Relaxed structures from a DFT study of Hf in place of Al at the 180° domain wall on (21-30) in wurtzite AlN

They can include metastable forms and reference structures, such as a clean host or a free molecule. Learned potentials proposed many of the starting structures, and made any amorphous part.

The defect with the wall at one place (Al107HfN108, charge +1), relaxed in r2SCAN+rVV10:
216
Lattice="9.9454 0 0 0 8.2116 0 -0.0002 2.931 27.5021" pbc="T T T"
N 2.644 0.241 0.373
N 7.616 0.241 0.374
Al 4.557 0.251 0.378
Al 9.53 0.251 0.377
N 0.157 1.981 0.71
Al 2.071 1.97 0.713
N 5.129 1.981 0.712
Al 7.043 1.97 0.713
N 2.642 5.528 1.394
Al 4.561 5.529 1.4
N 7.614 5.527 1.395
Al 9.533 5.529 1.397
N 0.172 7.277 1.704
Al 2.058 7.272 1.695
N 5.144 7.277 1.707
Al 7.03 7.272 1.695
N 2.656 2.59 2.384
Al 4.545 2.587 2.377
N 7.629 2.59 2.384
Al 9.518 2.587 2.373
N 0.171 4.339 2.718
Al 2.062 4.345 2.711
N 5.143 4.34 2.724
Al 7.033 4.345 2.712
N 2.653 7.866 3.395
Al 4.549 7.868 3.395
N 7.626 7.866 3.395
Al 9.521 7.867 3.391
N 0.168 1.412 3.73
Al 2.065 1.411 3.729
N 5.14 1.413 3.736
Al 7.037 1.411 3.729
N 2.656 4.931 4.411
Al 4.551 4.93 4.409
N 7.627 4.931 4.411
Al 9.522 4.931 4.4
N 0.168 6.688 4.743
Al 2.067 6.69 4.737
N 5.141 6.689 4.748
Al 7.038 6.69 4.738
N 2.656 1.999 5.427
Al 4.552 1.998 5.42
N 7.628 1.999 5.426
Al 9.525 1.997 5.411
N 0.171 3.755 5.75
Al 2.068 3.757 5.752
N 5.141 3.757 5.768
Al 7.037 3.757 5.752
N 2.656 7.277 6.44
Al 4.553 7.277 6.433
N 7.628 7.277 6.439
Al 9.525 7.275 6.425
N 0.17 0.821 6.769
Al 2.067 0.823 6.766
N 5.142 0.824 6.782
Al 7.039 0.824 6.767
Al 9.524 4.345 7.421
N 2.659 4.346 7.454
Al 4.555 4.345 7.45
N 7.627 4.345 7.454
N 0.169 6.098 7.784
Al 2.067 6.102 7.777
N 5.141 6.105 7.797
Al 7.036 6.104 7.777
Al 9.527 1.409 8.443
N 2.655 1.409 8.472
Al 4.551 1.411 8.462
N 7.629 1.41 8.471
N 0.173 3.172 8.773
Al 2.07 3.168 8.784
N 5.14 3.169 8.818
Al 7.033 3.167 8.786
N 2.659 6.689 9.484
Al 4.549 6.689 9.481
N 7.631 6.693 9.482
Al 9.521 6.68 9.461
N 0.178 8.425 9.794
Al 2.069 8.441 9.811
N 5.142 8.447 9.83
Al 7.028 8.444 9.808
Al 9.511 3.786 10.423
N 2.671 3.76 10.498
Al 4.56 3.767 10.505
N 7.633 3.766 10.493
N 0.157 5.513 10.823
Al 2.085 5.509 10.803
N 5.125 5.513 10.823
Al 7.043 5.516 10.8
Al 9.517 9.026 11.431
N 2.655 9.043 11.498
N 7.614 9.05 11.489
Al 4.575 9.061 11.499
N 0.173 2.547 11.692
Al 2.109 2.559 11.786
Al 7.057 2.572 11.806
N 5.154 2.591 11.862
N 2.174 6.109 12.598
Al 5.223 6.125 12.591
N 7.134 6.127 12.587
Al 0.266 6.188 12.574
Al 2.75 7.844 12.941
N 4.658 7.853 12.944
Al 7.708 7.857 12.938
N 9.635 7.905 12.937
Hf 0.081 3.174 13.607
N 2.164 3.173 13.606
Al 5.266 3.182 13.632
N 7.282 3.176 13.615
Al 2.773 4.941 13.931
N 4.667 4.925 13.937
Al 7.676 5.003 13.951
N 9.573 5.106 13.967
Al 5.232 8.44 14.62
N 7.12 8.434 14.622
N 2.161 8.452 14.62
Al 0.273 8.396 14.652
Al 2.769 1.99 14.968
N 4.667 2.004 14.953
Al 7.673 1.956 15.023
N 9.569 1.889 15.094
N 2.167 5.513 15.627
Al 5.224 5.523 15.658
N 7.116 5.521 15.653
Al 0.275 5.551 15.695
Al 2.752 7.278 15.992
N 4.642 7.281 15.979
Al 7.715 7.275 16.003
N 9.614 7.275 16.016
Al 0.271 2.564 16.738
N 2.163 2.577 16.651
Al 5.223 2.586 16.681
N 7.115 2.583 16.679
Al 2.746 4.342 17.004
N 4.639 4.344 16.994
Al 7.712 4.342 17.009
N 9.618 4.332 16.988
Al 0.259 7.865 17.71
N 2.156 7.861 17.673
Al 5.23 7.863 17.686
N 7.127 7.865 17.679
Al 2.748 9.616 18.029
N 4.64 9.62 18.014
Al 7.714 9.619 18.044
N 9.612 9.615 18.056
Al 0.257 4.928 18.708
N 2.153 4.927 18.683
Al 5.232 4.93 18.7
N 7.13 4.929 18.689
Al 2.745 6.686 19.038
N 4.642 6.688 19.026
Al 7.716 6.688 19.043
N 9.613 6.683 19.035
Al 0.261 10.207 19.743
N 2.157 10.208 19.707
Al 5.229 10.208 19.72
N 7.124 10.209 19.716
N 4.641 3.756 20.039
N 9.614 3.755 20.046
Al 2.746 3.756 20.051
Al 7.716 3.756 20.056
Al 0.258 7.273 20.737
N 2.155 7.274 20.718
Al 5.231 7.275 20.73
N 7.128 7.276 20.722
Al 2.746 9.032 21.07
N 4.641 9.033 21.059
Al 7.716 9.033 21.074
N 9.613 9.029 21.072
Al 0.259 4.343 21.747
N 2.156 4.343 21.732
Al 5.231 4.342 21.742
N 7.128 4.344 21.735
Al 2.746 6.101 22.08
N 4.642 6.1 22.071
Al 7.717 6.101 22.082
N 9.614 6.099 22.076
Al 0.259 9.62 22.767
N 2.157 9.622 22.753
Al 5.23 9.621 22.76
N 7.128 9.622 22.756
Al 2.747 3.169 23.09
N 4.643 3.169 23.085
Al 7.719 3.169 23.091
N 9.616 3.168 23.087
Al 0.261 6.688 23.771
N 2.158 6.686 23.764
Al 5.233 6.688 23.768
N 7.13 6.686 23.765
Al 2.749 8.443 24.105
N 4.644 8.444 24.104
Al 7.721 8.443 24.107
N 9.617 8.443 24.108
Al 0.264 3.754 24.787
N 2.154 3.76 24.775
Al 5.236 3.754 24.785
N 7.126 3.76 24.776
Al 2.752 5.512 25.122
N 4.641 5.509 25.114
Al 7.724 5.512 25.123
N 9.614 5.509 25.115
Al 0.268 9.039 25.805
N 2.153 9.034 25.793
Al 5.24 9.039 25.803
N 7.125 9.034 25.794
Al 2.737 10.782 26.099
N 4.657 10.784 26.103
Al 7.709 10.782 26.099
N 9.629 10.783 26.104
Al 0.254 6.129 26.785
N 2.169 6.118 26.787
Al 5.226 6.129 26.785
N 7.141 6.118 26.787
Al 2.741 7.848 27.121
Al 7.713 7.848 27.121
N 4.655 7.858 27.125
N 9.626 7.858 27.125

The defect with the wall at one place (Al107HfN108, charge +1), relaxed in r2SCAN+rVV10:
216
Lattice="9.9454 0 0 0 8.2116 0 -0.0002 2.931 27.5021" pbc="T T T"
N 2.644 0.241 0.374
N 7.616 0.241 0.374
Al 4.557 0.251 0.378
Al 9.53 0.251 0.377
N 0.157 1.981 0.711
Al 2.071 1.97 0.713
N 5.129 1.981 0.712
Al 7.043 1.97 0.713
N 2.642 5.528 1.394
Al 4.561 5.529 1.399
N 7.614 5.528 1.394
Al 9.533 5.529 1.397
N 0.172 7.277 1.705
Al 2.057 7.272 1.695
N 5.144 7.277 1.707
Al 7.029 7.272 1.695
N 2.656 2.59 2.385
Al 4.545 2.588 2.377
N 7.628 2.59 2.384
Al 9.518 2.588 2.373
N 0.171 4.34 2.717
Al 2.062 4.346 2.711
N 5.143 4.34 2.723
Al 7.033 4.346 2.711
N 2.653 7.867 3.396
Al 4.548 7.868 3.395
N 7.625 7.867 3.395
Al 9.521 7.868 3.392
N 0.167 1.412 3.731
Al 2.064 1.411 3.729
N 5.14 1.414 3.736
Al 7.036 1.412 3.729
N 2.655 4.932 4.41
Al 4.55 4.931 4.408
N 7.626 4.932 4.41
Al 9.522 4.932 4.399
N 0.168 6.689 4.744
Al 2.066 6.691 4.739
N 5.14 6.691 4.749
Al 7.038 6.691 4.738
N 2.655 2 5.427
Al 4.551 1.999 5.42
N 7.627 2 5.426
Al 9.524 1.998 5.412
N 0.17 3.756 5.748
Al 7.036 3.758 5.75
Al 2.067 3.758 5.75
N 5.141 3.757 5.765
N 2.655 7.278 6.442
Al 4.551 7.279 6.432
N 7.628 7.279 6.439
Al 9.524 7.278 6.425
N 0.169 0.823 6.771
Al 2.066 0.825 6.767
N 5.141 0.826 6.783
Al 7.038 0.825 6.767
Al 4.553 4.346 7.446
N 7.626 4.347 7.45
Al 9.522 4.346 7.418
N 2.658 4.347 7.451
N 0.169 6.097 7.784
Al 2.067 6.102 7.781
N 5.14 6.105 7.797
Al 7.036 6.104 7.777
Al 9.527 1.411 8.447
N 2.653 1.413 8.474
Al 4.552 1.413 8.464
N 7.628 1.414 8.472
N 0.172 3.177 8.77
Al 2.069 3.175 8.784
N 5.139 3.173 8.814
Al 7.032 3.172 8.784
N 2.652 6.684 9.49
Al 4.548 6.693 9.476
N 7.627 6.689 9.481
Al 9.522 6.683 9.456
N 0.171 8.43 9.799
Al 2.068 8.441 9.805
Al 7.03 8.445 9.803
N 5.137 8.452 9.832
Al 9.511 3.782 10.42
N 2.666 3.769 10.494
Al 4.56 3.764 10.499
N 7.629 3.771 10.489
Al 2.064 5.521 10.845
N 5.139 5.519 10.843
Al 7.023 5.524 10.824
N 0.164 5.518 10.852
N 2.667 9.029 11.518
Al 4.555 9.043 11.524
N 7.63 9.036 11.512
Al 9.51 9.006 11.463
N 0.17 2.543 11.686
Al 2.114 2.563 11.777
Al 7.058 2.575 11.797
N 5.148 2.586 11.852
N 2.646 6.114 12.531
Al 4.565 6.135 12.509
N 7.59 6.141 12.502
Al 9.497 6.201 12.488
Al 7.024 7.871 12.849
N 0.16 7.909 12.859
Al 2.083 7.856 12.857
N 5.117 7.87 12.866
Hf 0.091 3.178 13.602
N 2.169 3.166 13.6
Al 5.269 3.182 13.623
N 7.274 3.173 13.607
Al 2.77 4.916 13.967
N 4.692 4.913 13.954
Al 7.653 4.986 13.97
N 9.589 5.088 13.993
N 7.131 8.436 14.643
N 2.176 8.452 14.644
Al 0.261 8.401 14.682
Al 5.214 8.447 14.653
Al 2.774 1.98 14.965
N 4.665 2.007 14.951
Al 7.677 1.951 15.015
N 9.569 1.892 15.09
N 2.165 5.513 15.635
Al 0.278 5.548 15.697
Al 5.229 5.521 15.655
N 7.115 5.525 15.657
Al 2.754 7.276 15.99
N 4.638 7.274 15.982
Al 7.718 7.278 15.999
N 9.612 7.269 16.022
N 2.165 2.577 16.648
Al 0.272 2.566 16.737
Al 5.226 2.589 16.68
N 7.118 2.585 16.674
Al 2.75 4.339 17.01
N 4.641 4.345 16.997
Al 7.716 4.341 17.011
N 9.62 4.332 16.994
Al 0.262 7.864 17.715
N 2.157 7.858 17.675
Al 5.233 7.861 17.689
N 7.129 7.863 17.679
Al 2.749 9.615 18.027
N 4.642 9.619 18.011
Al 7.714 9.619 18.04
N 9.613 9.614 18.054
Al 0.259 4.927 18.711
N 2.154 4.926 18.686
Al 5.233 4.929 18.702
N 7.132 4.928 18.69
Al 2.747 6.685 19.04
N 4.643 6.687 19.027
Al 7.717 6.687 19.043
N 9.614 6.681 19.038
Al 0.262 10.206 19.743
N 2.158 10.207 19.706
Al 5.23 10.207 19.719
N 7.126 10.208 19.714
N 4.643 3.755 20.04
N 9.615 3.753 20.048
Al 2.747 3.754 20.053
Al 7.717 3.755 20.056
Al 0.259 7.272 20.739
N 2.156 7.274 20.72
Al 5.232 7.274 20.731
N 7.129 7.275 20.723
Al 2.747 9.032 21.069
N 4.642 9.032 21.059
Al 7.717 9.032 21.074
N 9.614 9.029 21.072
Al 0.26 4.342 21.748
N 2.156 4.342 21.733
Al 5.232 4.341 21.743
N 7.129 4.343 21.735
Al 2.747 6.1 22.081
N 4.643 6.099 22.072
Al 7.718 6.1 22.082
N 9.615 6.098 22.077
Al 0.26 9.619 22.767
N 2.158 9.621 22.752
Al 5.231 9.62 22.76
N 7.129 9.621 22.755
Al 2.748 3.169 23.09
N 4.644 3.169 23.085
Al 7.72 3.169 23.092
N 9.616 3.168 23.088
Al 0.261 6.687 23.772
N 2.158 6.686 23.764
Al 5.234 6.688 23.768
N 7.13 6.686 23.765
Al 2.75 8.442 24.105
N 4.645 8.444 24.104
Al 7.722 8.443 24.106
N 9.617 8.443 24.108
Al 0.264 3.754 24.787
N 2.155 3.759 24.776
Al 5.237 3.754 24.785
N 7.127 3.76 24.777
Al 2.753 5.511 25.123
N 4.642 5.509 25.114
Al 7.725 5.511 25.123
N 9.614 5.508 25.116
Al 0.268 9.039 25.805
N 2.154 9.034 25.793
Al 5.241 9.039 25.803
N 7.126 9.034 25.794
Al 2.738 10.782 26.099
N 4.657 10.784 26.104
Al 7.71 10.782 26.099
N 9.629 10.783 26.104
Al 0.254 6.129 26.785
N 2.169 6.118 26.787
Al 5.227 6.129 26.785
N 7.141 6.118 26.787
Al 2.741 7.848 27.121
Al 7.713 7.848 27.121
N 4.655 7.858 27.125
N 9.627 7.858 27.125

The defect with the wall at one place (Al107HfN108, charge +1), relaxed in r2SCAN+rVV10:
216
Lattice="9.9454 0 0 0 8.2116 0 -0.0002 2.931 27.5021" pbc="T T T"
N 2.648 0.241 0.375
N 7.62 0.241 0.375
Al 4.561 0.251 0.379
Al 9.533 0.251 0.379
N 0.161 1.981 0.712
Al 2.075 1.97 0.714
N 5.133 1.982 0.713
Al 7.047 1.97 0.715
N 2.645 5.528 1.395
Al 4.564 5.529 1.401
N 7.617 5.528 1.396
Al 9.536 5.529 1.399
N 0.175 7.277 1.707
Al 2.061 7.272 1.697
N 5.148 7.278 1.709
Al 7.033 7.272 1.697
N 2.659 2.591 2.385
Al 4.549 2.588 2.377
N 7.632 2.59 2.386
Al 9.521 2.588 2.375
N 0.174 4.34 2.72
Al 2.064 4.346 2.712
N 5.146 4.34 2.724
Al 7.036 4.346 2.713
N 2.656 7.867 3.397
Al 4.551 7.868 3.396
N 7.628 7.867 3.398
Al 9.524 7.868 3.394
N 0.17 1.413 3.732
Al 2.067 1.412 3.73
N 5.142 1.414 3.737
Al 7.039 1.412 3.731
N 2.657 4.932 4.411
Al 4.553 4.932 4.409
N 7.629 4.932 4.413
Al 9.524 4.932 4.401
N 0.17 6.689 4.746
Al 2.069 6.691 4.739
Al 7.041 6.691 4.741
N 5.143 6.691 4.751
N 2.657 2.001 5.427
Al 4.554 2 5.42
N 7.629 2 5.428
Al 9.526 1.998 5.412
N 0.172 3.756 5.752
Al 2.068 3.759 5.75
N 5.143 3.758 5.766
Al 7.039 3.758 5.755
N 2.657 7.279 6.442
Al 4.554 7.279 6.434
N 7.629 7.278 6.444
Al 9.526 7.277 6.428
N 0.171 0.823 6.771
Al 2.068 0.825 6.766
N 5.143 0.826 6.782
Al 7.039 0.825 6.769
Al 4.555 4.347 7.446
Al 9.523 4.347 7.422
N 2.66 4.348 7.45
N 7.627 4.346 7.457
N 0.17 6.098 7.787
Al 2.069 6.103 7.78
N 5.142 6.106 7.799
Al 7.038 6.104 7.784
Al 9.527 1.41 8.446
N 2.654 1.415 8.471
Al 4.552 1.414 8.462
N 7.63 1.413 8.473
N 0.171 3.175 8.774
Al 2.069 3.176 8.784
N 5.144 3.172 8.812
Al 7.036 3.17 8.794
N 2.655 6.689 9.488
Al 4.553 6.693 9.48
N 7.628 6.689 9.492
Al 9.524 6.682 9.463
N 0.17 8.432 9.798
Al 2.067 8.445 9.802
Al 7.033 8.45 9.807
N 5.141 8.454 9.827
Al 9.514 3.776 10.426
N 2.667 3.773 10.487
Al 4.56 3.772 10.486
N 7.621 3.755 10.51
Al 2.066 5.524 10.832
N 5.143 5.524 10.849
Al 7.034 5.52 10.833
N 0.161 5.518 10.856
N 2.67 9.032 11.509
Al 4.556 9.028 11.516
N 7.622 9.044 11.519
Al 9.511 9.008 11.46
N 0.215 2.541 11.697
Al 2.111 2.571 11.788
Al 7.012 2.58 11.849
N 5.117 2.591 11.874
N 2.666 6.125 12.531
Al 4.55 6.121 12.535
N 7.624 6.103 12.547
Al 9.507 6.176 12.525
Al 2.079 7.874 12.845
Al 7.039 7.86 12.85
N 0.15 7.91 12.852
N 5.127 7.863 12.86
Al 4.515 3.196 13.539
N 2.507 3.181 13.551
N 7.618 3.177 13.556
Hf 9.697 3.19 13.554
N 5.09 4.926 13.884
Al 7.013 4.932 13.88
Al 2.136 4.999 13.904
N 0.203 5.107 13.919
N 2.167 8.434 14.643
N 7.137 8.439 14.638
Al 5.217 8.461 14.641
Al 0.263 8.395 14.675
Al 7.679 1.94 15.025
Al 2.727 1.954 15.01
N 4.633 1.992 14.968
N 9.618 1.891 15.1
N 2.206 5.528 15.691
Al 5.214 5.527 15.683
N 7.135 5.514 15.653
Al 0.294 5.559 15.741
Al 2.773 7.28 15.999
N 4.651 7.284 15.979
Al 7.72 7.26 15.984
N 9.608 7.268 16.017
Al 0.278 2.569 16.744
N 2.16 2.582 16.672
Al 5.229 2.585 16.664
N 7.122 2.583 16.666
Al 2.765 4.337 17.021
N 4.649 4.337 17.002
Al 7.72 4.344 16.998
N 9.62 4.33 16.997
Al 0.265 7.869 17.713
N 2.162 7.865 17.679
Al 5.244 7.865 17.689
N 7.138 7.86 17.671
Al 2.757 9.616 18.04
N 4.651 9.622 18.011
Al 7.718 9.615 18.038
N 9.614 9.616 18.057
Al 0.265 4.926 18.717
N 2.16 4.925 18.695
Al 5.243 4.927 18.705
N 7.14 4.925 18.686
Al 2.751 6.686 19.041
N 4.65 6.686 19.024
Al 7.723 6.686 19.038
N 9.621 6.682 19.036
Al 0.266 10.205 19.745
N 2.163 10.208 19.715
Al 5.237 10.208 19.719
N 7.131 10.207 19.712
N 4.649 3.755 20.043
Al 2.753 3.755 20.059
Al 7.723 3.754 20.055
N 9.62 3.753 20.051
Al 0.265 7.272 20.739
N 2.162 7.274 20.722
Al 5.238 7.274 20.729
N 7.135 7.273 20.719
Al 2.753 9.031 21.074
N 4.649 9.032 21.059
Al 7.722 9.031 21.073
N 9.619 9.028 21.074
N 2.162 4.342 21.738
Al 5.238 4.341 21.745
N 7.134 4.342 21.735
Al 0.265 4.342 21.751
Al 2.752 6.1 22.083
N 4.649 6.099 22.072
Al 7.724 6.099 22.081
N 9.62 6.098 22.077
Al 0.265 9.618 22.769
N 2.163 9.621 22.756
Al 5.237 9.62 22.761
N 7.134 9.62 22.755
Al 2.754 3.168 23.093
N 4.649 3.168 23.087
Al 7.725 3.168 23.092
N 9.621 3.167 23.09
Al 0.266 6.687 23.772
N 2.163 6.686 23.766
Al 5.239 6.687 23.769
N 7.136 6.685 23.765
Al 2.755 8.442 24.107
N 4.65 8.444 24.105
Al 7.727 8.442 24.107
N 9.622 8.442 24.11
Al 0.269 3.754 24.789
N 2.159 3.759 24.778
Al 5.242 3.754 24.787
N 7.132 3.759 24.777
Al 2.757 5.511 25.124
N 4.647 5.509 25.115
Al 7.73 5.511 25.124
N 9.619 5.508 25.117
Al 0.273 9.039 25.806
N 2.158 9.034 25.795
Al 5.245 9.039 25.804
N 7.13 9.034 25.794
Al 2.742 10.782 26.101
N 4.662 10.783 26.105
Al 7.714 10.782 26.1
N 9.634 10.783 26.106
Al 0.259 6.129 26.786
N 2.173 6.118 26.788
Al 5.231 6.129 26.786
N 7.145 6.118 26.788
Al 2.746 7.848 27.122
Al 7.717 7.848 27.122
N 4.659 7.858 27.127
N 9.631 7.858 27.127

The defect with the wall at one place (Al107HfN108, charge +1), relaxed in r2SCAN+rVV10:
216
Lattice="9.9454 0 0 0 8.2116 0 -0.0002 2.931 27.5021" pbc="T T T"
N 2.648 0.241 0.375
N 7.62 0.24 0.374
Al 4.561 0.252 0.379
Al 9.534 0.251 0.378
N 0.16 1.981 0.712
Al 2.075 1.97 0.715
N 5.133 1.982 0.714
Al 7.047 1.97 0.715
N 2.644 5.528 1.396
Al 4.564 5.529 1.402
N 7.616 5.527 1.396
Al 9.536 5.529 1.399
N 0.174 7.277 1.707
Al 2.06 7.272 1.697
N 5.147 7.278 1.709
Al 7.032 7.272 1.697
N 2.658 2.59 2.387
Al 4.547 2.588 2.378
N 7.63 2.59 2.387
Al 9.52 2.588 2.375
N 0.172 4.34 2.721
Al 2.063 4.345 2.713
N 5.145 4.34 2.726
Al 7.035 4.345 2.713
N 2.653 7.867 3.397
Al 4.549 7.868 3.397
N 7.626 7.866 3.397
Al 9.521 7.868 3.394
N 0.167 1.412 3.734
Al 2.064 1.411 3.731
N 5.14 1.413 3.738
Al 7.037 1.411 3.732
N 2.654 4.931 4.413
Al 4.549 4.931 4.41
N 7.626 4.931 4.415
Al 9.521 4.931 4.404
N 0.167 6.689 4.747
Al 2.065 6.69 4.74
Al 7.037 6.691 4.741
N 5.139 6.69 4.751
N 2.653 1.999 5.429
Al 4.55 1.999 5.421
N 7.626 1.999 5.43
Al 9.522 1.998 5.415
N 0.167 3.756 5.756
Al 2.064 3.758 5.753
N 5.139 3.757 5.768
Al 7.035 3.757 5.755
N 2.652 7.278 6.442
Al 4.549 7.278 6.434
N 7.625 7.278 6.444
Al 9.522 7.277 6.428
N 0.166 0.823 6.774
Al 2.063 0.825 6.769
N 5.138 0.825 6.784
Al 7.034 0.824 6.77
Al 4.549 4.346 7.448
Al 9.519 4.346 7.428
N 2.653 4.346 7.455
N 7.623 4.345 7.458
N 0.165 6.098 7.788
Al 2.063 6.103 7.781
N 5.136 6.104 7.798
Al 7.032 6.104 7.783
Al 9.52 1.41 8.449
N 2.648 1.414 8.475
Al 4.546 1.413 8.464
N 7.623 1.412 8.475
N 0.163 3.173 8.784
Al 2.062 3.174 8.79
N 5.136 3.172 8.815
Al 7.029 3.17 8.795
N 2.648 6.689 9.486
Al 4.546 6.691 9.478
N 7.622 6.689 9.49
Al 9.517 6.684 9.462
N 0.163 8.435 9.806
Al 2.062 8.445 9.81
Al 7.028 8.447 9.811
N 5.135 8.45 9.83
Al 9.511 3.775 10.437
N 2.651 3.771 10.495
Al 4.544 3.769 10.491
N 7.615 3.756 10.511
N 0.155 5.521 10.849
Al 2.058 5.525 10.832
N 5.135 5.523 10.848
Al 7.027 5.522 10.832
N 2.652 9.025 11.517
Al 4.544 9.026 11.513
N 7.615 9.04 11.522
Al 9.508 9.011 11.467
N 0.201 2.554 11.739
Al 2.107 2.573 11.813
Al 6.982 2.574 11.825
N 5.095 2.588 11.869
N 2.653 6.124 12.528
Al 4.54 6.116 12.53
N 7.62 6.106 12.542
Al 9.509 6.161 12.517
N 0.159 7.902 12.874
Al 2.058 7.874 12.881
N 5.142 7.864 12.882
Al 7.027 7.867 12.883
N 2.578 3.171 13.568
Al 4.511 3.176 13.571
N 7.537 3.169 13.563
Hf 9.578 3.179 13.58
N 5.071 4.932 13.885
Al 2.139 4.977 13.893
Al 6.981 4.951 13.867
N 0.2 5.073 13.903
N 2.648 8.442 14.561
Al 9.529 8.419 14.585
Al 4.559 8.46 14.559
N 7.614 8.46 14.562
N 5.081 1.998 14.911
Al 6.986 1.956 14.92
N 0.207 1.9 15.015
Al 2.136 1.956 14.954
N 7.132 5.508 15.644
N 2.203 5.522 15.68
Al 5.216 5.53 15.681
Al 0.3 5.562 15.722
Al 7.701 7.239 16.015
Al 2.765 7.256 16.026
N 4.674 7.27 16.003
N 9.619 7.255 16.028
N 2.209 2.594 16.706
Al 5.216 2.595 16.711
N 7.141 2.582 16.671
Al 0.3 2.583 16.768
Al 2.779 4.343 17.021
N 4.655 4.347 17.006
Al 7.729 4.331 16.985
N 9.628 4.332 16.984
Al 0.273 7.87 17.698
N 2.164 7.87 17.68
Al 5.252 7.865 17.688
N 7.139 7.864 17.676
Al 2.772 9.617 18.043
N 4.656 9.615 18.025
Al 7.728 9.622 18.019
N 9.621 9.616 18.043
Al 0.27 4.933 18.71
N 2.165 4.933 18.693
Al 5.253 4.935 18.708
N 7.15 4.928 18.677
Al 2.758 6.689 19.045
N 4.655 6.69 19.029
Al 7.732 6.687 19.039
N 9.628 6.688 19.032
Al 0.272 10.205 19.741
N 2.168 10.208 19.717
Al 5.248 10.208 19.726
N 7.142 10.207 19.705
N 4.656 3.756 20.041
Al 7.729 3.755 20.048
N 9.627 3.755 20.043
Al 2.757 3.757 20.056
Al 0.27 7.274 20.735
N 2.167 7.277 20.724
Al 5.243 7.276 20.731
N 7.14 7.274 20.719
Al 2.758 9.034 21.076
N 4.654 9.033 21.063
Al 7.728 9.033 21.069
N 9.625 9.03 21.07
Al 0.27 4.343 21.746
N 2.167 4.344 21.736
Al 5.243 4.342 21.744
N 7.14 4.343 21.73
Al 2.756 6.101 22.083
N 4.653 6.1 22.072
Al 7.728 6.1 22.08
N 9.625 6.099 22.074
Al 0.268 9.62 22.767
N 2.166 9.622 22.757
Al 5.241 9.621 22.763
N 7.139 9.621 22.753
Al 2.757 3.17 23.092
N 4.653 3.17 23.087
Al 7.729 3.169 23.089
N 9.625 3.169 23.087
Al 0.269 6.688 23.77
N 2.166 6.686 23.766
Al 5.242 6.688 23.769
N 7.139 6.686 23.764
Al 2.758 8.443 24.107
N 4.653 8.444 24.106
Al 7.73 8.443 24.105
N 9.625 8.444 24.108
Al 0.271 3.755 24.787
N 2.162 3.76 24.778
Al 5.244 3.755 24.787
N 7.135 3.76 24.775
Al 2.759 5.512 25.124
N 4.649 5.51 25.115
Al 7.732 5.511 25.123
N 9.621 5.509 25.116
Al 0.274 9.039 25.805
N 2.16 9.034 25.795
Al 5.247 9.04 25.805
N 7.132 9.034 25.793
Al 2.744 10.782 26.1
N 4.663 10.784 26.106
Al 7.716 10.782 26.099
N 9.635 10.784 26.105
Al 0.259 6.13 26.786
N 2.174 6.118 26.789
Al 5.232 6.13 26.786
N 7.146 6.117 26.788
Al 2.746 7.848 27.122
Al 7.718 7.848 27.121
N 4.66 7.859 27.127
N 9.631 7.858 27.127
